Relaxed surfaces of Sr5FeMo4O15 (C2/m)

Miller indices refer to the conventional cell with roughly a = 17.2 Å, b = 5.8 Å, c = 7.0 Å, beta = 105.8°. A slab's termination, or an adsorbate's site, needn't be the most stable one. Unless it was free, the lattice is the bulk crystal's, which may come from another functional.

A (001) slab (4 Fe, 16 Mo, 60 O and 20 Sr atoms), relaxed in r2SCAN with the first 34 atoms held:
100
Lattice="5.6284 0 0 0 16.7541 0 0 0 28.6604" pbc="T T F"
O 2.814 7.348 12.339
O 0 15.725 12.339
Sr 0 7.276 12.426
Sr 2.814 15.653 12.426
Mo 0 0.817 12.996
O 1.425 5.024 12.99
O 4.204 5.024 12.99
Mo 2.814 9.194 12.996
O 1.39 13.401 12.99
O 4.239 13.401 12.99
Sr 2.814 2.763 13.648
Sr 0 11.14 13.648
O 0 2.637 13.653
O 2.814 11.014 13.653
O 1.407 0.348 14.33
O 4.221 0.348 14.33
Fe 0 4.537 14.33
O 1.407 8.725 14.33
O 4.221 8.725 14.33
Fe 2.814 12.914 14.33
Sr 2.814 6.311 15.013
O 0 6.437 15.007
Sr 0 14.688 15.013
O 2.814 14.814 15.007
O 1.425 4.05 15.671
O 4.204 4.05 15.671
Mo 0 8.256 15.664
O 1.39 12.427 15.671
O 4.239 12.427 15.671
Mo 2.814 16.633 15.664
Sr 0 1.798 16.234
Sr 2.814 10.175 16.234
O 2.814 1.726 16.322
O 0 10.103 16.322
O 5.109 5.406 7.784
O 2.377 13.422 7.771
O 4.569 15.2 8.078
O 1.842 6.841 8.181
Fe 2.854 11.653 8.225
Sr 2.932 4.562 8.5
Sr 0.069 13.003 8.53
O 4.297 10.788 8.9
Mo 2.984 14.82 8.95
Mo 0.212 6.467 8.991
O 1.477 10.768 9.044
O 4.233 2.32 9.22
O 1.473 2.39 9.185
Sr 0.022 0.154 9.541
O 5.561 8.241 9.611
Sr 2.884 8.551 9.592
O 2.803 16.68 9.626
O 1.293 14.409 10.197
Mo 2.818 1.765 10.251
O 4.124 5.957 10.266
Mo 0.011 10.189 10.268
O 1.203 5.651 10.404
O 3.988 14.297 10.514
O 0.012 12.06 11.018
O 2.876 3.572 11.13
Sr 5.612 3.556 11.112
Sr 2.806 12.038 11.266
O 1.411 1.259 11.645
O 4.19 9.699 11.625
O 4.197 1.212 11.672
Mo 2.832 5.483 11.707
O 1.399 9.639 11.661
Mo 5.623 13.92 11.677
Mo 2.809 3.531 16.984
O 1.376 7.752 17.035
O 4.213 7.812 16.999
Mo 0.018 11.968 16.953
O 1.383 16.237 16.988
O 4.224 16.192 17.015
Sr 5.62 5.412 17.394
O 0.061 13.878 17.53
Sr 2.797 13.894 17.548
O 2.826 5.39 17.642
O 1.175 3.155 18.146
O 4.017 11.799 18.256
Mo 2.825 7.261 18.392
O 1.31 11.493 18.395
Mo 0.003 15.684 18.409
O 4.108 3.041 18.462
O 5.618 0.77 19.034
O 2.747 9.209 19.049
Sr 2.835 0.537 19.123
Sr 0.07 8.899 19.068
O 1.419 15.128 19.44
O 4.288 15.06 19.476
O 4.292 6.683 19.616
Mo 0.17 2.628 19.709
Mo 3.027 10.983 19.669
O 1.484 6.663 19.761
Sr 2.884 4.447 20.131
Sr 0.119 12.889 20.16
Fe 0.041 5.798 20.435
O 4.656 10.61 20.479
O 1.756 2.25 20.582
O 5.194 4.028 20.887
O 2.293 12.042 20.877

A (001) slab (4 Fe, 16 Mo, 60 O and 20 Sr atoms), relaxed in r2SCAN with the first 40 atoms held:
100
Lattice="5.6284 0 0 0 16.7541 0 0 0 27.9833" pbc="T T F"
Sr 0 7.276 11.749
O 2.814 7.348 11.662
O 0 15.725 11.662
Sr 2.814 15.653 11.749
Mo 0 0.817 12.319
O 1.425 5.024 12.312
O 4.204 5.024 12.312
Mo 2.814 9.194 12.319
O 1.39 13.401 12.312
O 4.239 13.401 12.312
O 0 2.637 12.976
Sr 2.814 2.763 12.97
O 2.814 11.014 12.976
Sr 0 11.14 12.97
O 1.407 0.348 13.653
O 4.221 0.348 13.653
Fe 0 4.537 13.653
O 1.407 8.725 13.653
O 4.221 8.725 13.653
Fe 2.814 12.914 13.653
Sr 2.814 6.311 14.336
O 0 6.437 14.33
Sr 0 14.688 14.336
O 2.814 14.814 14.33
O 1.425 4.05 14.994
O 4.204 4.05 14.994
Mo 0 8.256 14.987
O 1.39 12.427 14.994
O 4.239 12.427 14.994
Mo 2.814 16.633 14.987
O 2.814 1.726 15.644
Sr 0 1.798 15.557
O 0 10.103 15.644
Sr 2.814 10.175 15.557
Mo 2.814 3.557 16.286
O 1.408 7.789 16.32
O 4.22 7.789 16.32
Mo 0 11.934 16.286
O 1.406 16.166 16.32
O 4.222 16.166 16.32
O 0 5.31 6.913
O 2.814 13.687 6.913
Sr 2.814 4.333 7.839
Sr 0 12.71 7.839
Mo 0 6.412 8.286
Mo 2.814 14.789 8.286
O 1.428 2.372 8.5
O 4.2 2.372 8.5
O 1.386 10.749 8.5
O 4.243 10.749 8.5
O 0 8.309 8.94
O 2.814 16.686 8.94
Sr 0 0.264 8.99
Sr 2.814 8.641 8.99
Mo 2.814 1.757 9.594
O 1.406 5.918 9.558
O 4.223 5.918 9.558
Mo 0 10.134 9.594
O 1.408 14.295 9.558
O 4.22 14.295 9.558
O 2.814 3.61 10.4
O 0 11.986 10.401
Sr 0 3.615 10.452
Sr 2.814 11.992 10.452
O 1.416 1.25 10.969
O 4.213 1.25 10.969
Mo 2.814 5.501 11.005
O 1.399 9.627 10.969
O 4.23 9.627 10.969
Mo 0 13.878 11.005
Sr 0 5.369 16.813
Sr 2.814 13.746 16.813
O 2.814 5.429 16.985
O 0 13.806 16.985
O 1.381 3.179 17.619
O 4.248 3.179 17.619
O 1.433 11.556 17.619
O 4.195 11.556 17.619
Mo 2.814 7.345 17.655
Mo 0 15.722 17.655
O 0 0.871 18.179
O 2.814 9.249 18.179
Sr 2.814 0.715 18.454
Sr 0 9.093 18.454
O 1.446 6.934 18.98
O 4.183 6.934 18.98
O 1.368 15.311 18.98
O 4.26 15.311 18.98
Mo 0 2.512 19.127
Mo 2.814 10.889 19.127
Sr 2.814 4.281 19.517
Sr 0 12.658 19.517
O 0 4.349 19.794
Fe 0 6.162 19.755
O 2.814 12.726 19.794
Fe 2.814 14.539 19.755
O 1.45 2.13 20.069
O 4.178 2.13 20.069
O 1.364 10.507 20.069
O 4.265 10.507 20.069

A (110) slab (4 Fe, 16 Mo, 60 O and 20 Sr atoms, net moment 2.9 μB), relaxed in r2SCAN with the first 34 atoms held:
100
Lattice="6.8741 0 0 2.4511 17.1118 0 0 0 26.0304" pbc="T T F"
O 4.616 0.28 11.422
O 6.935 4.544 11.399
O 2.404 8.836 11.422
O 4.724 13.1 11.399
O 2.39 6.1 11.941
O 7.053 14.655 11.941
Mo 3.494 1.798 11.951
Sr 6.986 1.884 11.981
Sr 4.775 10.44 11.981
Mo 8.157 10.354 11.951
O 2.38 3.292 12.471
O 4.669 7.614 12.486
O 7.043 11.847 12.471
O 2.457 16.17 12.486
O 2.331 0.575 13.015
Fe 1.226 4.853 13.015
Sr 4.663 4.853 13.015
O 6.994 9.131 13.015
Sr 2.451 13.409 13.015
Fe 5.888 13.409 13.015
O 4.656 2.093 13.545
O 2.445 10.649 13.545
O 6.945 6.415 13.559
O 4.733 14.971 13.559
Sr 2.339 7.823 14.05
Sr 7.002 16.379 14.05
O 6.935 3.607 14.09
Mo 5.831 7.909 14.079
O 4.724 12.163 14.09
Mo 3.62 16.465 14.079
O 6.921 0.871 14.608
O 2.39 5.162 14.631
O 4.709 9.427 14.608
O 7.053 13.718 14.631
O 4.32 9.052 7.565
O 7.054 9.439 7.622
O 2.571 0.276 7.695
Sr 4.604 6.63 7.961
Fe 5.407 15.618 8.217
O 4.452 3.946 8.471
O 2.234 12.342 8.564
Mo 5.679 9.687 8.692
Sr 2.305 9.813 8.735
Mo 1.249 1.1 8.813
O 4.733 14.002 8.794
Sr 4.652 1.28 8.923
O 6.759 5.55 8.87
O 6.93 2.708 9.247
O 2.583 7.019 9.283
O 4.719 11.234 9.255
O 6.91 15.7 9.301
O 6.827 0.046 9.728
Mo 5.829 4.226 9.74
Mo 3.526 12.831 9.721
Sr 2.347 4.381 9.949
O 5.085 8.331 9.921
Sr 6.966 12.89 9.923
O 2.451 1.72 10.17
O 7.041 10.19 10.254
O 2.437 14.337 10.413
O 4.644 5.684 10.489
Mo 8.16 15.877 10.848
O 4.771 2.972 10.94
Mo 3.53 7.291 10.931
Sr 7.027 7.153 10.971
O 2.554 11.566 11.032
Sr 4.716 15.661 11.125
Sr 2.43 2.5 14.917
O 4.507 6.744 15.029
Sr 6.991 11.128 15.041
Mo 3.577 10.961 15.124
O 2.369 15.268 15.085
Mo 5.826 2.375 15.159
O 4.684 3.946 15.606
O 2.416 12.486 15.582
O 4.675 16.69 15.833
O 6.882 8.069 15.875
O 4.54 1.04 16.032
Sr 7.007 5.294 16.129
O 2.165 9.732 16.068
Sr 4.755 13.971 16.112
Mo 3.554 5.385 16.314
Mo 8.098 14.049 16.255
O 7.014 2.554 16.742
O 6.939 15.523 16.667
O 2.271 6.899 16.842
O 4.41 11.074 16.871
Sr 4.694 8.429 17.021
O 7.112 12.699 17.123
O 2.411 4.146 17.204
Sr 9.226 16.972 17.21
Mo 1.376 8.54 17.302
Mo 3.476 0.135 17.375
O 4.824 5.968 17.471
O 2.569 14.265 17.556
Fe 1.711 2.536 17.774
Sr 2.311 11.743 18.08
O 1.944 0.768 18.301
O 4.667 0.133 18.637
O 1.381 9.473 18.811

A (10-1) slab (4 Fe, 16 Mo, 60 O and 20 Sr atoms, net moment 1.3 μB), relaxed in r2SCAN with the first 38 atoms held:
100
Lattice="5.6284 0 0 0 16.3445 0 0 0 28.9927" pbc="T T F"
Mo 2.814 0.418 12.128
Sr 0 8.486 12.083
O 2.814 8.603 12.129
O 1.407 10.97 12.439
O 4.221 10.97 12.439
Mo 0 5.178 12.749
O 0 13.336 12.748
Sr 2.814 13.454 12.794
O 1.425 15.787 13.11
O 4.204 15.787 13.11
Sr 0 1.73 13.509
O 2.814 1.831 13.458
Mo 2.814 10 13.468
O 1.406 4.22 13.779
O 4.222 4.22 13.779
O 0 6.626 14.138
Sr 2.814 6.626 14.138
Fe 0 14.798 14.138
O 1.406 9.032 14.496
O 4.222 9.032 14.496
Mo 2.814 3.252 14.808
O 2.814 11.421 14.818
Sr 0 11.522 14.767
O 1.425 13.81 15.166
O 4.204 13.81 15.166
Mo 0 8.074 15.527
Sr 2.814 16.143 15.481
O 0 16.26 15.528
O 1.407 2.282 15.837
O 4.221 2.282 15.837
O 2.814 4.649 16.146
Mo 2.814 12.834 16.147
Sr 0 4.766 16.192
O 1.39 7.099 16.508
O 4.239 7.099 16.508
Mo 0 1.312 16.866
Sr 2.814 9.387 16.907
O 0 9.488 16.856
O 5.545 10.06 7.227
Sr 0.015 12.532 8.057
O 4.074 14.535 8.245
O 2.624 12.154 8.274
O 1.506 2.626 8.379
Mo 2.645 4.042 8.466
O 1.381 14.664 8.536
Sr 2.762 0.459 8.652
Mo 0.074 9.13 8.707
O 5.202 0.838 8.907
O 2.478 5.751 9.014
O 4.352 3.548 9.058
Mo 2.8 13.714 9.238
O 1.58 8.35 9.41
Sr 5.528 5.776 9.612
O 4.395 8.096 9.658
O 5.554 10.535 9.947
Mo 0.011 2.237 9.951
Sr 2.849 10.503 10.221
O 4.237 12.882 10.354
O 1.463 12.899 10.514
Fe 2.783 7.155 10.684
O 2.922 15.291 10.678
Sr 5.601 15.26 10.731
O 1.413 1.317 10.977
O 4.24 1.549 11.218
O 0.17 3.777 11.32
Mo 0.005 11.94 11.441
Sr 2.849 3.754 11.597
O 1.298 6.296 11.65
O 4.153 6.074 11.684
O 4.175 11.783 17.223
O 1.373 11.913 17.254
Sr 5.617 14.346 17.326
Fe 2.811 6.051 17.455
O 2.933 14.284 17.607
O 4.081 0.471 17.832
O 1.269 0.164 17.919
O 0.091 2.748 18.307
Sr 2.817 2.851 18.301
Mo 5.621 10.88 18.299
O 1.344 5.149 18.499
O 4.232 5.114 18.482
Sr 5.619 7.382 18.713
O 2.744 7.516 18.976
Mo 2.855 15.812 19.046
O 4.271 9.775 19.383
O 1.487 9.968 19.377
Sr 2.866 12.372 19.372
Mo 0.014 4.276 19.724
O 5.419 12.296 19.687
O 4.497 15.199 19.939
O 2.537 0.862 20.107
O 1.889 14.476 20.147
Sr 0 1.094 20.19
Mo 2.821 8.928 20.232
Fe 0.15 13.97 20.352
O 4.274 3.325 20.469
O 1.386 3.494 20.601
O 5.517 5.84 20.694
Sr 2.86 5.548 20.774
O 2.796 8.01 21.721

A (11-1) slab (6 Fe, 24 Mo, 90 O and 30 Sr atoms), relaxed in r2SCAN with the first 60 atoms held:
150
Lattice="8.8843 0 0 1.8965 16.2341 0 0 0 28.8173" pbc="T T F"
Sr 8.84 3.823 11.995
O 2.681 7.957 12.035
Sr 5.346 11.94 11.995
O 8.071 16.074 12.035
O 2.65 3.151 12.448
O 8.04 11.268 12.448
Mo 0.936 7.179 12.479
O 5.378 7.166 12.48
O 1.884 15.283 12.48
Mo 6.327 15.296 12.479
Sr 5.323 2.289 12.904
O 8.031 6.424 12.905
Sr 1.829 10.406 12.904
O 4.537 14.541 12.905
O 7.977 1.62 13.346
O 1.789 5.657 13.327
Mo 6.239 5.659 13.333
O 4.483 9.737 13.346
Mo 2.745 13.776 13.333
O 7.18 13.774 13.327
Sr 1.753 0.833 13.761
O 4.448 4.892 13.761
Sr 7.143 8.95 13.761
O 9.839 13.009 13.761
O 4.414 0.046 14.175
Mo 2.657 4.124 14.188
O 7.107 4.127 14.194
O 9.804 8.163 14.175
O 3.613 12.244 14.194
Mo 8.048 12.241 14.188
O 0.866 3.359 14.616
Sr 3.573 7.495 14.618
O 6.256 11.476 14.616
Sr 8.964 15.612 14.618
O 3.519 2.618 15.042
Mo 7.96 2.604 15.042
Mo 4.466 10.721 15.042
O 8.909 10.735 15.042
O 6.246 6.632 15.074
O 2.753 14.75 15.074
O 6.216 1.826 15.486
Sr 8.941 5.961 15.527
O 2.722 9.943 15.486
Sr 5.447 14.078 15.527
Fe 4.412 1.041 15.928
O 8.855 1.041 15.928
O 2.665 5.1 15.928
O 5.361 9.158 15.928
Fe 9.803 9.158 15.928
O 8.056 13.217 15.928
Sr 5.274 4.239 16.329
Sr 1.78 12.356 16.329
O 2.609 0.257 16.37
O 7.999 8.374 16.37
O 7.969 3.567 16.782
O 1.812 7.582 16.814
Mo 6.255 7.596 16.814
O 4.475 11.684 16.782
Mo 2.761 15.713 16.814
O 7.202 15.699 16.814
O 4.778 7.994 7.112
O 10.168 16.111 7.112
O 8.992 6.623 8.156
O 5.498 14.741 8.157
Mo 4.498 6.688 8.261
Mo 9.889 14.806 8.26
Sr 9.056 1.778 8.725
O 5.542 5.233 8.685
O 2.732 6.224 8.725
Sr 5.563 9.895 8.725
O 2.048 13.35 8.685
O 8.123 14.341 8.724
Mo 0.877 5.287 9.025
Mo 6.268 13.404 9.025
O 2.55 1.058 9.178
O 7.941 9.175 9.178
O 8.161 4.204 9.337
O 4.667 12.321 9.337
Sr 5.028 0.359 9.474
Sr 1.535 8.476 9.474
Mo 6.277 3.647 9.84
O 1.872 3.728 9.757
O 4.872 7.614 9.846
Mo 2.783 11.764 9.84
O 7.263 11.845 9.757
O 10.263 15.731 9.846
O 6.976 1.847 10.11
O 3.482 9.965 10.11
O 4.454 2.897 10.336
O 9.845 11.015 10.336
Sr 7.206 6.988 10.392
Sr 3.712 15.105 10.392
Mo 2.663 2.2 10.655
Mo 8.053 10.317 10.655
O 0.891 6.085 10.782
O 6.282 14.202 10.782
O 0.82 1.554 11.185
Sr 3.603 5.435 11.244
O 6.21 9.671 11.186
Sr 8.994 13.552 11.244
O 6.253 4.703 11.501
O 2.759 12.82 11.501
O 3.518 0.588 11.616
Fe 7.969 0.596 11.603
Fe 4.475 8.713 11.603
O 8.908 8.705 11.616
Sr 1.912 2.787 17.073
Sr 7.302 10.904 17.072
O 4.443 6.803 17.226
O 9.834 14.92 17.226
O 7.123 6.021 17.563
O 3.63 14.138 17.563
O 4.409 2.025 17.686
Mo 2.693 6.049 17.655
O 9.8 10.142 17.686
Mo 8.083 14.166 17.655
O 0.919 5.22 17.994
O 6.31 13.337 17.994
Sr 6.977 1.285 18.058
Sr 3.483 9.402 18.058
O 3.504 4.387 18.36
O 8.895 12.504 18.36
Mo 7.982 4.563 18.556
Mo 4.488 12.68 18.556
O 0.748 0.168 18.732
O 6.138 8.285 18.732
O 6.171 3.854 18.907
Sr 9.062 7.887 18.898
O 2.677 11.971 18.907
Sr 5.568 16.004 18.898
O 2.688 6.774 19.385
O 8.079 14.891 19.385
O 8.803 3.025 19.46
O 5.309 11.142 19.46
Mo 4.518 2.923 19.564
Mo 9.908 11.04 19.564
Sr 5.36 6.099 19.71
Sr 1.866 14.216 19.71
Fe 1.018 1.611 19.778
Fe 6.408 9.728 19.778
O 2.74 2.155 20.007
O 8.142 5.684 20.028
O 8.13 10.272 20.007
O 4.648 13.801 20.028
O 5.386 1.455 20.064
O 1.892 9.573 20.064
Sr 1.823 4.63 20.408
Sr 7.213 12.747 20.408
O 4.244 4.241 20.846
O 9.634 12.358 20.846
